Relaxed structures from a DFT study of interstitial Mg at the Lomer edge dislocation in Si (Fd-3m)

They can include metastable forms and reference structures, such as a clean host or a free molecule. Learned potentials proposed many of the starting structures, and made any amorphous part.

The defect in the dipole's cell (MgSi560, charge +1, net moment 1 μB), relaxed in r2SCAN:
561
Lattice="19.118 -19.3038 -1.9265 19.1181 19.3038 1.9234 0 0 15.3992" pbc="T T T"
Si 19.202 -17.249 -0.001
Si 21.218 -15.866 -0.002
Si 17.398 -15.836 -0.002
Si 15.894 -11.677 -0.001
Si 19.629 -11.739 -0.002
Si 23.468 -11.735 -0.003
Si 12.125 -11.552 -0.001
Si 25.448 -10.373 -0.003
Si 10.193 -10.287 0
Si 14.05 -10.291 -0.001
Si 17.784 -10.318 -0.002
Si 21.552 -10.346 -0.003
Si 8.273 -6.47 0
Si 12.114 -6.47 -0.001
Si 15.824 -6.309 -0.001
Si 19.527 -6.195 -0.002
Si 23.391 -6.171 -0.003
Si 27.343 -6.051 -0.006
Si 31.283 -6.051 -0.007
Si 10.193 -5.236 -0.001
Si 6.491 -5.021 -0.001
Si 13.897 -5.022 -0.001
Si 17.576 -4.815 -0.002
Si 21.392 -4.807 -0.004
Si 33.34 -4.75 -0.014
Si 25.286 -4.749 -0.013
Si 29.315 -4.609 -0.032
Si 9.003 -1.244 -0.001
Si 11.385 -1.244 -0.001
Si 5.412 -0.765 0
Si 14.975 -0.765 -0.002
Si 1.543 -0.71 -0.001
Si 18.847 -0.71 -0.002
Si 22.718 -0.667 -0.006
Si 35.909 -0.668 -0.007
Si 26.648 -0.531 -0.016
Si 31.974 -0.533 -0.017
Si 18.853 -18.591 1.924
Si 17.583 -14.482 1.924
Si 21.396 -14.497 1.923
Si 19.535 -13.105 1.923
Si 23.397 -13.137 1.922
Si 15.829 -12.99 1.923
Si 10.194 -9.008 1.925
Si 14.049 -9.007 1.924
Si 17.782 -8.983 1.923
Si 21.549 -8.956 1.922
Si 25.446 -8.94 1.923
Si 29.312 -8.933 1.923
Si 8.261 -7.744 1.925
Si 12.125 -7.744 1.924
Si 15.893 -7.621 1.923
Si 19.627 -7.562 1.923
Si 23.469 -7.572 1.922
Si 27.374 -7.492 1.922
Si 10.193 -3.991 1.924
Si 6.584 -3.721 1.924
Si 13.804 -3.721 1.924
Si 17.385 -3.46 1.923
Si 21.206 -3.44 1.922
Si 25.122 -3.372 1.923
Si 33.506 -3.373 1.923
Si 29.312 -3.21 1.925
Si 8.505 -2.476 1.924
Si 11.882 -2.477 1.924
Si 4.988 -2.097 1.925
Si 15.399 -2.097 1.923
Si 19.193 -2.052 1.923
Si 23.04 -2.014 1.923
Si 35.586 -2.015 1.923
Si 27.003 -1.905 1.923
Si 31.623 -1.909 1.923
Mg 29.309 -0.323 1.923
Si 7.94 1.894 1.924
Si 12.448 1.894 1.924
Si 3.94 2.021 1.925
Si 16.449 2.021 1.923
Si 20.306 2.055 1.923
Si 24.095 2.106 1.924
Si 34.53 2.107 1.922
Si 27.62 2.496 1.923
Si 31.001 2.495 1.923
Si 10.194 3.11 1.924
Si 6.045 3.342 1.924
Si 14.342 3.342 1.924
Si 18.288 3.438 1.924
Si 22.109 3.469 1.924
Si 25.689 3.732 1.923
Si 32.933 3.731 1.922
Si 29.311 4.007 1.924
Si 8.257 7.48 1.924
Si 12.131 7.48 1.924
Si 16.038 7.568 1.924
Si 19.877 7.565 1.924
Si 23.611 7.627 1.923
Si 27.38 7.752 1.924
Si 10.194 8.922 1.923
Si 14.058 8.93 1.924
Si 17.953 8.957 1.924
Si 21.721 8.987 1.923
Si 25.455 9.013 1.923
Si 23.682 12.995 1.923
Si 16.117 13.131 1.923
Si 19.979 13.108 1.924
Si 18.115 14.497 1.922
Si 21.929 14.488 1.923
Si 19.202 -17.249 3.85
Si 21.219 -15.866 3.848
Si 17.397 -15.837 3.849
Si 15.894 -11.678 3.849
Si 19.629 -11.739 3.848
Si 23.468 -11.735 3.848
Si 25.448 -10.373 3.848
Si 10.193 -10.287 3.85
Si 14.051 -10.291 3.848
Si 17.784 -10.318 3.848
Si 21.552 -10.346 3.848
Si 8.273 -6.47 3.849
Si 12.114 -6.47 3.849
Si 15.824 -6.309 3.848
Si 19.527 -6.195 3.847
Si 23.39 -6.172 3.848
Si 10.193 -5.236 3.849
Si 6.49 -5.021 3.849
Si 13.897 -5.022 3.849
Si 17.576 -4.815 3.848
Si 21.391 -4.807 3.849
Si 9.003 -1.244 3.849
Si 11.385 -1.244 3.849
Si 14.975 -0.765 3.849
Si 18.846 -0.71 3.849
Si 7.546 0.545 3.849
Si 12.841 0.545 3.849
Si 3.606 0.668 3.85
Si 16.782 0.669 3.849
Si 20.653 0.713 3.848
Si 34.111 0.78 3.849
Si 10.194 4.57 3.849
Si 6.17 4.739 3.849
Si 14.218 4.739 3.849
Si 18.11 4.807 3.849
Si 21.923 4.822 3.849
Si 33.017 5.03 3.849
Si 8.232 6.033 3.849
Si 12.155 6.033 3.849
Si 16.109 6.166 3.849
Si 19.971 6.199 3.849
Si 23.676 6.315 3.848
Si 27.389 6.479 3.849
Si 31.234 6.479 3.848
Si 17.956 10.347 3.849
Si 21.723 10.322 3.848
Si 25.456 10.297 3.848
Si 14.06 10.363 3.849
Si 16.037 11.731 3.849
Si 19.878 11.742 3.849
Si 23.612 11.683 3.848
Si 12.133 11.812 3.849
Si 22.121 15.843 3.849
Si 18.301 15.864 3.849
Si 20.314 17.252 3.848
Si 12.125 -11.551 3.85
Si 27.341 -6.052 3.851
Si 31.284 -6.052 3.852
Si 25.286 -4.749 3.859
Si 33.34 -4.749 3.859
Si 29.314 -4.612 3.879
Si 5.412 -0.765 3.85
Si 1.543 -0.71 3.851
Si 22.716 -0.668 3.852
Si 35.909 -0.667 3.851
Si 26.647 -0.531 3.863
Si 31.975 -0.533 3.862
Si 24.514 0.78 3.853
Si 28.099 1.289 3.877
Si 30.522 1.288 3.879
Si 25.607 5.031 3.85
Si 29.312 5.247 3.852
Si 18.853 -18.593 5.774
Si 17.583 -14.483 5.775
Si 21.396 -14.497 5.773
Si 19.535 -13.105 5.773
Si 23.397 -13.137 5.773
Si 15.832 -12.988 5.775
Si 10.194 -9.007 5.774
Si 14.049 -9.007 5.773
Si 17.782 -8.982 5.773
Si 21.549 -8.956 5.772
Si 25.446 -8.939 5.774
Si 29.312 -8.932 5.774
Si 8.261 -7.744 5.774
Si 12.125 -7.744 5.774
Si 15.893 -7.621 5.773
Si 19.627 -7.561 5.773
Si 23.468 -7.572 5.774
Si 27.373 -7.491 5.779
Si 10.193 -3.991 5.774
Si 6.584 -3.721 5.774
Si 13.804 -3.721 5.774
Si 17.385 -3.46 5.773
Si 21.211 -3.437 5.773
Si 25.156 -3.339 5.774
Si 33.469 -3.339 5.775
Si 29.312 -3.113 5.776
Si 8.505 -2.476 5.774
Si 11.882 -2.477 5.774
Si 4.988 -2.098 5.775
Si 15.4 -2.097 5.773
Si 19.194 -2.053 5.774
Si 23.051 -2.021 5.775
Si 35.574 -2.021 5.775
Si 27.054 -1.895 5.778
Si 31.569 -1.897 5.778
Si 7.94 1.895 5.774
Si 12.448 1.894 5.774
Si 3.94 2.021 5.775
Si 16.448 2.021 5.774
Si 20.304 2.055 5.774
Si 24.094 2.105 5.78
Si 34.529 2.105 5.778
Si 27.611 2.5 5.825
Si 31.011 2.5 5.825
Si 10.193 3.11 5.774
Si 6.045 3.342 5.774
Si 14.342 3.342 5.774
Si 18.288 3.438 5.774
Si 22.108 3.468 5.775
Si 25.683 3.735 5.778
Si 32.939 3.734 5.777
Si 29.311 4.001 5.777
Si 8.257 7.48 5.774
Si 12.131 7.48 5.774
Si 16.038 7.568 5.774
Si 19.877 7.565 5.774
Si 23.611 7.627 5.773
Si 27.38 7.753 5.774
Si 10.194 8.923 5.775
Si 14.058 8.93 5.775
Si 17.953 8.957 5.774
Si 21.721 8.987 5.773
Si 25.454 9.014 5.773
Si 23.682 12.995 5.773
Si 16.117 13.132 5.775
Si 19.978 13.108 5.774
Si 18.115 14.497 5.775
Si 21.929 14.488 5.774
Si 19.202 -17.25 7.698
Si 21.218 -15.867 7.698
Si 17.395 -15.841 7.698
Si 15.896 -11.674 7.698
Si 19.63 -11.738 7.698
Si 23.468 -11.735 7.698
Si 12.126 -11.551 7.699
Si 25.449 -10.372 7.699
Si 10.193 -10.287 7.699
Si 14.051 -10.29 7.699
Si 17.786 -10.315 7.698
Si 21.553 -10.345 7.698
Si 8.273 -6.47 7.699
Si 12.114 -6.47 7.699
Si 15.824 -6.309 7.698
Si 19.528 -6.195 7.698
Si 23.394 -6.167 7.697
Si 27.348 -6.036 7.698
Si 31.276 -6.036 7.698
Si 10.193 -5.236 7.699
Si 6.49 -5.021 7.699
Si 13.897 -5.022 7.699
Si 17.576 -4.816 7.698
Si 21.392 -4.807 7.698
Si 25.287 -4.741 7.697
Si 33.337 -4.741 7.698
Si 29.313 -4.576 7.702
Si 9.003 -1.244 7.699
Si 11.384 -1.245 7.699
Si 5.413 -0.766 7.7
Si 14.975 -0.765 7.698
Si 1.543 -0.71 7.7
Si 18.845 -0.71 7.699
Si 22.717 -0.667 7.699
Si 35.908 -0.667 7.698
Si 26.655 -0.544 7.7
Si 31.969 -0.544 7.701
Si 7.546 0.545 7.699
Si 12.841 0.545 7.699
Si 3.606 0.668 7.7
Si 16.782 0.668 7.698
Si 20.654 0.711 7.698
Si 24.524 0.767 7.699
Si 34.102 0.767 7.698
Si 28.123 1.235 7.716
Si 30.501 1.234 7.716
Si 10.194 4.57 7.699
Si 6.17 4.74 7.699
Si 14.217 4.739 7.699
Si 18.109 4.808 7.699
Si 21.922 4.822 7.7
Si 25.602 5.034 7.703
Si 33.021 5.033 7.703
Si 29.311 5.248 7.702
Si 8.232 6.034 7.699
Si 12.155 6.033 7.699
Si 16.108 6.167 7.7
Si 19.97 6.199 7.699
Si 23.673 6.317 7.7
Si 27.388 6.478 7.698
Si 31.235 6.477 7.698
Si 17.956 10.347 7.699
Si 21.723 10.323 7.697
Si 25.457 10.297 7.698
Si 14.061 10.363 7.701
Si 16.038 11.732 7.701
Si 19.878 11.742 7.698
Si 23.613 11.683 7.698
Si 12.134 11.812 7.706
Si 22.12 15.843 7.699
Si 18.296 15.867 7.7
Si 20.312 17.251 7.699
Si 18.853 -18.593 9.623
Si 17.583 -14.483 9.621
Si 21.396 -14.497 9.622
Si 19.535 -13.106 9.622
Si 23.397 -13.137 9.622
Si 15.832 -12.988 9.622
Si 10.194 -9.007 9.624
Si 14.049 -9.007 9.624
Si 17.782 -8.982 9.624
Si 21.551 -8.954 9.622
Si 25.448 -8.935 9.622
Si 29.312 -8.928 9.622
Si 8.261 -7.744 9.624
Si 12.126 -7.744 9.624
Si 15.893 -7.621 9.623
Si 19.627 -7.561 9.623
Si 23.47 -7.568 9.622
Si 27.375 -7.485 9.622
Si 10.193 -3.991 9.624
Si 6.584 -3.721 9.624
Si 13.804 -3.721 9.623
Si 17.386 -3.46 9.623
Si 21.212 -3.437 9.622
Si 25.159 -3.344 9.622
Si 33.466 -3.343 9.623
Si 29.312 -3.109 9.623
Si 8.505 -2.476 9.624
Si 11.882 -2.477 9.624
Si 4.987 -2.098 9.625
Si 15.4 -2.097 9.623
Si 19.195 -2.054 9.623
Si 23.053 -2.021 9.623
Si 35.572 -2.022 9.622
Si 27.054 -1.899 9.623
Si 31.57 -1.899 9.623
Si 7.94 1.894 9.624
Si 12.448 1.894 9.624
Si 3.94 2.021 9.624
Si 16.448 2.021 9.623
Si 20.305 2.054 9.623
Si 24.097 2.102 9.622
Si 34.527 2.102 9.622
Si 27.62 2.486 9.622
Si 31.003 2.485 9.623
Si 10.194 3.109 9.624
Si 6.045 3.342 9.624
Si 14.342 3.341 9.624
Si 18.288 3.437 9.623
Si 22.111 3.464 9.623
Si 25.694 3.724 9.622
Si 32.929 3.724 9.622
Si 29.312 3.996 9.622
Si 8.257 7.481 9.624
Si 12.131 7.481 9.624
Si 16.037 7.568 9.625
Si 19.876 7.567 9.624
Si 23.609 7.631 9.623
Si 27.38 7.753 9.623
Si 10.194 8.924 9.625
Si 14.057 8.931 9.626
Si 17.952 8.958 9.625
Si 21.719 8.99 9.623
Si 25.454 9.014 9.623
Si 23.682 12.995 9.623
Si 16.113 13.137 9.624
Si 19.978 13.109 9.624
Si 18.114 14.497 9.624
Si 21.929 14.488 9.623
Si 19.201 -17.249 11.547
Si 21.218 -15.867 11.547
Si 17.396 -15.837 11.546
Si 15.894 -11.678 11.548
Si 19.629 -11.739 11.547
Si 23.468 -11.735 11.546
Si 12.126 -11.551 11.548
Si 25.449 -10.372 11.546
Si 10.194 -10.287 11.548
Si 14.051 -10.29 11.549
Si 17.784 -10.318 11.548
Si 21.552 -10.346 11.546
Si 8.273 -6.47 11.549
Si 12.114 -6.47 11.549
Si 15.824 -6.309 11.548
Si 19.528 -6.194 11.547
Si 23.394 -6.167 11.548
Si 27.348 -6.036 11.547
Si 31.276 -6.037 11.548
Si 10.193 -5.236 11.549
Si 6.49 -5.021 11.549
Si 13.897 -5.022 11.548
Si 17.576 -4.815 11.547
Si 21.393 -4.807 11.547
Si 25.287 -4.741 11.547
Si 33.337 -4.741 11.548
Si 29.313 -4.576 11.545
Si 9.003 -1.244 11.548
Si 11.385 -1.244 11.549
Si 5.412 -0.766 11.549
Si 14.975 -0.765 11.548
Si 1.543 -0.71 11.549
Si 18.846 -0.71 11.547
Si 22.717 -0.667 11.547
Si 35.908 -0.667 11.545
Si 26.655 -0.544 11.545
Si 31.97 -0.544 11.544
Si 7.546 0.545 11.549
Si 12.841 0.545 11.548
Si 3.606 0.668 11.549
Si 16.782 0.668 11.548
Si 20.654 0.711 11.547
Si 24.524 0.768 11.546
Si 34.102 0.767 11.545
Si 28.122 1.235 11.528
Si 30.5 1.233 11.529
Si 10.194 4.57 11.549
Si 6.17 4.739 11.549
Si 14.217 4.739 11.549
Si 18.11 4.807 11.548
Si 21.922 4.822 11.546
Si 25.602 5.033 11.542
Si 33.021 5.033 11.542
Si 29.312 5.247 11.543
Si 8.232 6.033 11.549
Si 12.155 6.033 11.549
Si 16.109 6.166 11.549
Si 19.971 6.199 11.547
Si 23.673 6.317 11.545
Si 27.389 6.478 11.547
Si 31.235 6.478 11.547
Si 17.955 10.349 11.549
Si 21.723 10.323 11.548
Si 25.457 10.297 11.548
Si 14.058 10.368 11.549
Si 16.036 11.735 11.549
Si 19.878 11.743 11.549
Si 23.613 11.683 11.548
Si 12.131 11.819 11.549
Si 22.12 15.843 11.548
Si 18.295 15.867 11.549
Si 20.311 17.25 11.548
Si 27.61 2.5 13.421
Si 31.01 2.5 13.419
Si 18.853 -18.591 13.473
Si 17.582 -14.482 13.472
Si 21.396 -14.497 13.472
Si 19.535 -13.105 13.472
Si 23.397 -13.137 13.471
Si 15.829 -12.99 13.473
Si 10.194 -9.008 13.474
Si 14.049 -9.007 13.473
Si 17.782 -8.983 13.473
Si 21.549 -8.956 13.472
Si 25.446 -8.939 13.471
Si 29.312 -8.932 13.471
Si 8.262 -7.744 13.474
Si 12.126 -7.744 13.473
Si 15.893 -7.621 13.473
Si 19.627 -7.562 13.472
Si 23.468 -7.572 13.47
Si 27.373 -7.491 13.466
Si 10.194 -3.991 13.474
Si 6.584 -3.721 13.474
Si 13.804 -3.721 13.473
Si 17.386 -3.46 13.472
Si 21.211 -3.437 13.471
Si 25.157 -3.339 13.471
Si 33.469 -3.339 13.471
Si 29.313 -3.112 13.47
Si 8.505 -2.476 13.473
Si 11.882 -2.477 13.474
Si 4.988 -2.098 13.474
Si 15.4 -2.097 13.473
Si 19.195 -2.053 13.472
Si 23.052 -2.021 13.47
Si 35.573 -2.021 13.469
Si 27.055 -1.895 13.467
Si 31.569 -1.897 13.466
Si 7.94 1.894 13.474
Si 12.448 1.894 13.473
Si 3.94 2.021 13.474
Si 16.448 2.021 13.473
Si 20.305 2.055 13.472
Si 24.094 2.105 13.466
Si 34.528 2.104 13.465
Si 10.194 3.109 13.474
Si 6.045 3.342 13.473
Si 14.342 3.342 13.474
Si 18.288 3.437 13.473
Si 22.108 3.468 13.471
Si 25.683 3.735 13.468
Si 32.939 3.734 13.468
Si 29.31 4 13.469
Si 8.257 7.481 13.473
Si 12.131 7.481 13.473
Si 16.038 7.568 13.473
Si 19.877 7.565 13.472
Si 23.611 7.627 13.472
Si 27.38 7.752 13.472
Si 10.194 8.923 13.472
Si 14.058 8.931 13.472
Si 17.954 8.957 13.473
Si 21.721 8.987 13.473
Si 25.455 9.013 13.473
Si 23.682 12.995 13.473
Si 16.112 13.137 13.474
Si 19.977 13.109 13.474
Si 18.113 14.497 13.473
Si 21.929 14.488 13.473
Si 7.546 0.545 15.399
Si 12.841 0.545 15.398
Si 3.606 0.668 15.399
Si 16.782 0.669 15.397
Si 20.655 0.713 15.397
Si 24.515 0.781 15.393
Si 34.112 0.779 15.394
Si 28.1 1.29 15.369
Si 30.522 1.288 15.366
Si 10.194 4.57 15.398
Si 6.17 4.74 15.398
Si 14.218 4.739 15.398
Si 18.11 4.807 15.398
Si 21.923 4.822 15.397
Si 25.606 5.032 15.396
Si 33.017 5.03 15.395
Si 29.312 5.246 15.394
Si 8.232 6.034 15.398
Si 12.155 6.033 15.398
Si 16.108 6.167 15.398
Si 19.971 6.199 15.398
Si 23.675 6.315 15.398
Si 27.39 6.479 15.397
Si 31.234 6.479 15.396
Si 17.957 10.346 15.398
Si 21.724 10.322 15.398
Si 25.457 10.297 15.398
Si 14.061 10.363 15.397
Si 16.038 11.731 15.397
Si 19.879 11.742 15.398
Si 23.613 11.683 15.398
Si 12.134 11.812 15.393
Si 22.12 15.844 15.398
Si 18.296 15.867 15.398
Si 20.311 17.251 15.397
